Relaxed structures: Pnma SrV2O6(100) on Fm-3m BaF2(111)

2 cells of SrV2O6(100) on 6 of BaF2(111), with [010] along [1-21]; the film is strained by +4.2% and +3.4% in the plane and −3.1% along its normal. The learned potential PET-MAD placed the film on the substrate, for up to three pairs of terminations. DFT then relaxed up to 6 Å on each side of the interface, with the rest of the substrate held and the rest of the film rigid, and the same atoms of each slab alone.

The interface (36 Ba, 72 F, 96 O, 16 Sr and 32 V atoms), relaxed in r2SCAN+rVV10:
252
Lattice="0 7.5386 0 -13.0572 0 0 0 0 56" pbc="T T F"
F -10.88 3.768 7.119
F -6.528 3.768 7.119
F -2.176 3.768 7.119
F -8.704 7.537 7.119
F -4.352 7.537 7.119
F 0 7.537 7.119
Ba -10.884 1.251 7.944
Ba -6.532 1.251 7.944
Ba -2.179 1.251 7.944
Ba -8.708 5.02 7.944
Ba -4.355 5.02 7.944
Ba -0.003 5.02 7.944
F -8.706 2.509 8.851
F -4.353 2.509 8.851
F -0.001 2.509 8.851
F -10.882 6.278 8.851
F -6.529 6.278 8.851
F -2.177 6.278 8.851
F -10.88 1.258 10.588
F -6.528 1.258 10.588
F -2.175 1.258 10.588
F -8.704 5.028 10.588
F -4.352 5.028 10.588
F 0.001 5.028 10.588
Ba -8.709 2.512 11.498
Ba -4.357 2.512 11.498
Ba -0.004 2.512 11.498
Ba -10.886 6.282 11.498
Ba -6.533 6.282 11.498
Ba -2.181 6.282 11.498
F -8.705 0 12.399
F -4.352 0 12.399
F 0 0 12.399
F -10.881 3.769 12.399
F -6.529 3.769 12.399
F -2.176 3.769 12.399
F -8.705 2.513 14.176
F -4.352 2.513 14.176
F 0 2.513 14.176
F -10.881 6.282 14.176
F -6.529 6.282 14.176
F -2.176 6.282 14.176
Ba -8.705 0 15.064
Ba -4.352 0 15.064
Ba 0 0 15.064
Ba -10.881 3.769 15.064
Ba -6.529 3.769 15.064
Ba -2.176 3.769 15.064
F -10.881 1.256 15.952
F -6.529 1.256 15.952
F -2.176 1.256 15.952
F -8.705 5.026 15.952
F -4.352 5.026 15.952
F 0 5.026 15.952
F -8.705 0 17.729
F -4.352 0 17.729
F 0 0 17.729
F -10.881 3.769 17.729
F -6.529 3.769 17.729
F -2.176 3.769 17.729
Ba -10.881 1.256 18.618
Ba -6.529 1.256 18.618
Ba -2.176 1.256 18.618
Ba -8.705 5.026 18.618
Ba -4.352 5.026 18.618
Ba 0 5.026 18.618
F -8.705 2.513 19.506
F -4.352 2.513 19.506
F 0 2.513 19.506
F -10.881 6.282 19.506
F -6.529 6.282 19.506
F -2.176 6.282 19.506
F -10.881 1.256 21.283
F -6.529 1.256 21.283
F -2.176 1.256 21.283
F -8.705 5.026 21.283
F -4.352 5.026 21.283
F 0 5.026 21.283
Ba -10.874 6.312 22.133
Ba -8.691 2.502 22.189
Ba -4.348 2.504 22.199
Ba -0.006 2.514 22.176
Ba -6.52 6.267 22.179
Ba -2.198 6.277 22.168
F -10.881 3.775 22.95
F -0.042 7.514 23.005
F -4.367 0.005 23.144
F -6.468 3.777 23.132
F -2.218 3.805 23.122
F -8.655 7.517 23.069
F -10.883 6.196 24.711
F -0.252 2.477 24.802
F -8.514 2.568 24.812
F -4.289 2.472 24.915
F -6.502 6.259 24.856
F -2.239 6.328 24.866
F -10.864 1.273 25.224
Ba -10.816 3.805 25.53
Ba -13.035 7.529 25.586
Ba -8.733 7.522 25.674
Ba -6.482 3.765 25.799
Ba -2.173 3.814 25.77
Ba -4.422 7.512 25.801
F -13.054 4.997 26.403
F -8.677 5.02 26.544
F -6.554 1.235 26.608
F -4.275 5.04 26.769
F -2.346 1.172 27.182
O -11.68 2.52 27.672
O -11.392 6.972 27.726
O -0.816 6.538 28.859
O -0.907 3.107 28.983
V -12.309 2.861 29.093
V -12.209 6.639 29.061
O -11.883 4.764 29.389
Sr -2.173 1.035 29.514
O -12.395 1.009 29.695
O -3.908 2.933 29.718
O -3.915 6.719 29.714
Sr -2.253 4.844 30.082
O -11.144 2.871 30.661
O -11.157 6.677 30.681
O -6.367 2.924 30.761
O -6.375 6.704 30.76
V -4.787 2.908 31.122
V -11.105 4.767 31.108
V -4.798 6.716 31.121
V -11.188 1.014 31.177
O -4.494 1.045 31.607
O -4.469 4.819 31.598
O -9.568 1.014 31.696
O -9.524 4.777 31.7
O -2.135 2.962 31.879
O -2.113 6.701 31.873
O -12.146 4.771 32.34
Sr -8.243 6.677 32.448
O -12.138 1.031 32.465
Sr -8.233 2.89 32.457
O -6.828 1.016 33.192
O -4.798 2.925 33.17
O -6.816 4.793 33.178
O -4.797 6.698 33.167
V -5.21 1.017 33.476
V -1.966 2.938 33.531
V -5.2 4.787 33.473
V -1.96 6.717 33.529
O -2.459 1.058 33.829
O -2.475 4.831 33.831
O -0.381 2.942 33.933
O -0.378 6.686 33.937
O -9.945 2.968 34.483
O -9.945 6.737 34.483
Sr -11.783 1.052 34.803
Sr -11.783 4.821 34.803
O -5.095 1.035 35.138
O -5.095 4.804 35.138
O -2.792 2.948 35.357
O -2.792 6.717 35.357
O -7.486 2.845 35.458
O -7.486 6.614 35.458
V -2.502 1.097 35.821
V -2.502 4.866 35.821
V -9.028 2.98 35.906
V -9.028 6.749 35.906
O -0.96 0.961 36.265
O -0.96 4.73 36.265
O -9.32 1.063 36.369
O -9.32 4.833 36.369
O -11.635 2.914 36.586
O -11.635 6.683 36.586
Sr -5.253 2.939 36.919
Sr -5.253 6.709 36.919
O -3.417 1.084 37.245
O -3.417 4.853 37.245
O -6.873 1.015 37.878
O -8.922 2.95 37.883
O -6.873 4.784 37.878
O -8.922 6.719 37.883
V -8.487 1.119 38.174
V -11.939 2.875 38.233
V -8.487 4.888 38.174
V -11.939 6.644 38.233
O -11.501 1.038 38.526
O -0.495 2.981 38.525
O -11.501 4.808 38.526
O -0.495 6.751 38.525
O -3.954 2.906 39.162
O -3.954 6.676 39.162
Sr -2.117 1.05 39.48
Sr -2.117 4.819 39.48
O -8.787 1.073 39.822
O -8.787 4.842 39.822
O -11.104 2.925 40.038
O -11.104 6.694 40.038
O -6.415 3.031 40.134
O -6.415 6.801 40.134
V -11.397 1.005 40.502
V -11.397 4.774 40.502
V -4.875 2.889 40.581
V -4.875 6.658 40.581
O -12.938 1.149 40.948
O -12.938 4.919 40.948
O -4.579 1.041 41.046
O -4.579 4.81 41.046
O -2.254 2.96 41.264
O -2.254 6.729 41.264
Sr -8.646 2.934 41.607
Sr -8.646 6.704 41.607
O -10.48 1.02 41.924
O -10.48 4.789 41.924
O -7.038 1.053 42.434
O -7.038 4.822 42.434
O -4.979 2.928 42.559
O -4.979 6.697 42.559
V -5.453 1.043 42.833
V -5.453 4.812 42.833
V -2.047 2.949 42.916
V -2.047 6.718 42.916
O -2.442 1.072 43.227
O -0.425 2.963 43.179
O -2.442 4.841 43.227
O -0.425 6.732 43.179
Sr -12.074 1.075 44.016
Sr -12.074 4.844 44.016
O -8.256 2.932 44.059
O -8.256 6.701 44.059
O -5.281 1.052 44.484
O -5.281 4.821 44.484
O -2.808 2.956 44.751
O -2.808 6.725 44.751
O -10.814 2.959 44.858
O -10.814 6.728 44.858
V -2.487 1.07 45.245
V -2.487 4.84 45.245
V -9.192 2.922 45.376
V -9.192 6.691 45.376
O -0.923 1.073 45.667
O -0.923 4.843 45.667
O -9.175 1.065 45.867
O -9.175 4.834 45.867
Sr -5.199 2.947 46.297
Sr -5.199 6.716 46.297
O -3.438 1.072 46.597
O -3.438 4.841 46.597
O -8.091 2.951 46.935
O -8.091 6.721 46.935
V -7.962 1.067 47.455
O -6.268 1.065 47.45
V -7.962 4.836 47.455
O -6.268 4.835 47.45
O -8.514 1.069 48.925
O -8.514 4.838 48.925

The strained slab of Pnma SrV2O6(100) alone (96 O, 16 Sr and 32 V atoms), relaxed in r2SCAN+rVV10:
144
Lattice="0 7.5386 0 -13.0572 0 0 0 0 34.56" pbc="T T F"
O -11.865 2.931 6.572
O -11.865 6.702 6.571
V -12.428 2.934 8.04
O -1.062 2.932 8.048
V -12.428 6.703 8.04
O -1.062 6.701 8.048
O -12.286 1.048 8.559
O -12.286 4.817 8.558
O -3.917 2.93 8.878
O -3.918 6.699 8.878
Sr -2.168 1.049 9.164
Sr -2.168 4.818 9.165
O -11.212 2.929 9.63
O -11.213 6.698 9.63
O -6.427 2.929 9.816
O -6.427 6.698 9.816
V -11.207 0.996 10.121
V -11.208 4.765 10.122
V -4.864 2.929 10.232
V -4.864 6.698 10.232
O -9.584 1.048 10.634
O -9.587 4.819 10.64
O -4.539 1.045 10.726
O -4.538 4.814 10.726
O -2.075 2.942 10.994
O -2.075 6.712 10.994
O -12.142 1.028 11.437
O -12.147 4.798 11.436
Sr -8.336 2.928 11.453
Sr -8.334 6.698 11.455
O -6.924 1.04 12.303
O -4.895 2.929 12.255
O -6.924 4.808 12.303
O -4.896 6.698 12.255
V -5.304 1.041 12.56
V -1.911 2.952 12.648
V -5.304 4.81 12.56
V -1.911 6.722 12.649
O -2.4 1.065 12.918
O -2.399 4.834 12.918
O -0.329 2.937 13.051
O -0.329 6.707 13.051
O -9.941 2.973 13.558
O -9.941 6.742 13.558
Sr -11.779 1.057 13.879
Sr -11.779 4.826 13.879
O -5.091 1.04 14.214
O -5.091 4.809 14.214
O -2.788 2.953 14.433
O -2.788 6.722 14.433
O -7.482 2.85 14.534
O -7.482 6.619 14.534
V -2.499 1.101 14.896
V -2.499 4.871 14.896
V -9.024 2.985 14.982
V -9.024 6.754 14.982
O -0.956 0.966 15.341
O -0.956 4.735 15.341
O -9.317 1.068 15.445
O -9.317 4.837 15.445
O -11.632 2.919 15.662
O -11.632 6.688 15.662
Sr -5.25 2.944 15.995
Sr -5.25 6.713 15.995
O -3.414 1.089 16.321
O -3.414 4.858 16.321
O -6.87 1.02 16.954
O -8.919 2.954 16.959
O -6.87 4.789 16.954
O -8.919 6.724 16.959
V -8.483 1.124 17.25
V -11.935 2.88 17.309
V -8.483 4.893 17.25
V -11.935 6.649 17.309
O -11.497 1.043 17.602
O -0.491 2.986 17.601
O -11.497 4.812 17.602
O -0.491 6.755 17.601
O -3.95 2.911 18.238
O -3.95 6.68 18.238
Sr -2.113 1.055 18.556
Sr -2.113 4.824 18.556
O -8.784 1.077 18.898
O -8.784 4.847 18.898
O -11.1 2.93 19.114
O -11.1 6.699 19.114
O -6.412 3.036 19.21
O -6.412 6.805 19.21
V -11.393 1.01 19.578
V -11.393 4.779 19.578
V -4.871 2.893 19.657
V -4.871 6.663 19.657
O -12.934 1.154 20.024
O -12.934 4.923 20.024
O -4.576 1.046 20.122
O -4.576 4.815 20.122
O -2.251 2.964 20.34
O -2.251 6.734 20.34
Sr -8.642 2.939 20.683
Sr -8.642 6.708 20.683
O -10.476 1.025 21
O -10.476 4.794 21
O -7.034 1.057 21.51
O -7.034 4.827 21.51
O -4.975 2.933 21.635
O -4.975 6.702 21.635
V -5.45 1.048 21.908
V -5.45 4.817 21.908
V -2.043 2.954 21.992
V -2.043 6.723 21.992
O -2.438 1.077 22.302
O -0.421 2.967 22.255
O -2.438 4.846 22.302
O -0.421 6.737 22.255
Sr -12.07 1.08 23.092
O -8.252 2.936 23.134
Sr -12.07 4.849 23.092
O -8.252 6.706 23.134
O -5.277 1.056 23.56
O -5.277 4.826 23.56
O -2.804 2.961 23.827
O -2.804 6.73 23.827
O -10.81 2.964 23.934
O -10.81 6.733 23.934
V -2.484 1.075 24.321
V -2.484 4.844 24.321
V -9.188 2.926 24.452
V -9.188 6.696 24.452
O -0.919 1.078 24.743
O -0.919 4.847 24.743
O -9.171 1.069 24.943
O -9.171 4.838 24.943
Sr -5.195 2.952 25.373
Sr -5.195 6.721 25.373
O -3.434 1.077 25.673
O -3.434 4.846 25.673
O -8.088 2.956 26.011
O -8.088 6.725 26.011
V -7.958 1.072 26.532
O -6.265 1.07 26.526
V -7.958 4.841 26.532
O -6.265 4.839 26.526
O -8.511 1.074 28.001
O -8.511 4.843 28.001
